Relaxed structures: P42/mnm ZnF2(101) on Fm-3m CrN(100)

2 cells of ZnF2(101) on 3 of CrN(100), with [10-1] along [01-1]; the film is strained by +2.3% and −4.4% in the plane and +1.3% along its normal. The learned potential PET-MAD placed the film on the substrate, for up to three pairs of terminations. DFT then relaxed up to 6 Å on each side of the interface, with the rest of the substrate held and the rest of the film rigid, and the same atoms of each slab alone.

The strained slab of P42/mnm ZnF2(101) alone (56 F and 28 Zn atoms), relaxed in r2SCAN+rVV10:
84
Lattice="0 5.7655 0 -8.9559 0 0 0 0 30.72" pbc="T T F"
F -7.998 2.465 6.684
F -3.52 2.464 6.684
F -8.407 5.349 6.683
F -3.931 5.349 6.685
Zn -4.69 1.162 7.503
Zn -0.211 1.161 7.502
Zn -7.239 4.044 7.5
Zn -2.76 4.045 7.499
F -5.753 2.867 8.211
F -1.274 2.866 8.21
F -6.175 5.747 8.21
F -1.696 5.75 8.211
F -8.423 1.333 9.355
F -3.943 1.335 9.355
F -7.986 4.216 9.353
F -3.509 4.216 9.353
Zn -7.045 0.095 10.081
Zn -2.568 0.096 10.081
Zn -4.886 2.98 10.082
Zn -0.408 2.98 10.081
F -6.194 1.736 10.894
F -1.714 1.734 10.895
F -5.738 4.618 10.896
F -1.258 4.62 10.896
F -7.953 0.149 11.931
F -3.475 0.149 11.931
F -8.457 3.034 11.931
F -3.979 3.034 11.931
Zn -7.086 1.83 12.723
Zn -2.608 1.83 12.723
Zn -4.848 4.713 12.725
Zn -0.37 4.713 12.725
F -5.714 0.628 13.517
F -1.236 0.628 13.517
F -6.215 3.506 13.518
F -1.738 3.506 13.518
F -7.953 1.93 14.568
F -3.475 1.93 14.568
F -8.457 4.816 14.568
F -3.979 4.816 14.568
Zn -4.848 0.73 15.362
Zn -0.37 0.73 15.362
Zn -7.086 3.612 15.359
Zn -2.608 3.612 15.359
F -5.714 2.41 16.153
F -1.236 2.41 16.153
F -6.215 5.288 16.155
F -1.738 5.288 16.155
F -8.457 0.832 17.204
F -3.979 0.832 17.204
F -7.953 3.712 17.204
F -3.475 3.712 17.204
Zn -4.848 2.511 17.998
Zn -0.37 2.511 17.998
Zn -7.086 5.393 17.996
Zn -2.608 5.393 17.996
F -6.215 1.305 18.791
F -1.738 1.305 18.791
F -5.714 4.191 18.79
F -1.236 4.191 18.79
F -8.432 2.602 19.825
F -3.954 2.602 19.825
F -7.976 5.484 19.825
F -3.498 5.484 19.825
Zn -7.128 1.358 20.639
Zn -2.65 1.358 20.639
Zn -4.807 4.242 20.64
Zn -0.329 4.242 20.64
F -5.751 0.12 21.367
F -1.273 0.12 21.367
F -6.187 3.006 21.363
F -1.709 3.006 21.363
F -7.991 1.472 22.513
F -3.513 1.472 22.513
F -8.418 4.359 22.511
F -3.94 4.359 22.511
Zn -5.005 0.304 23.22
Zn -0.527 0.304 23.22
Zn -6.931 3.185 23.217
Zn -2.454 3.185 23.217
F -5.76 1.888 24.037
F -1.282 1.888 24.037
F -6.175 4.767 24.034
F -1.697 4.767 24.034
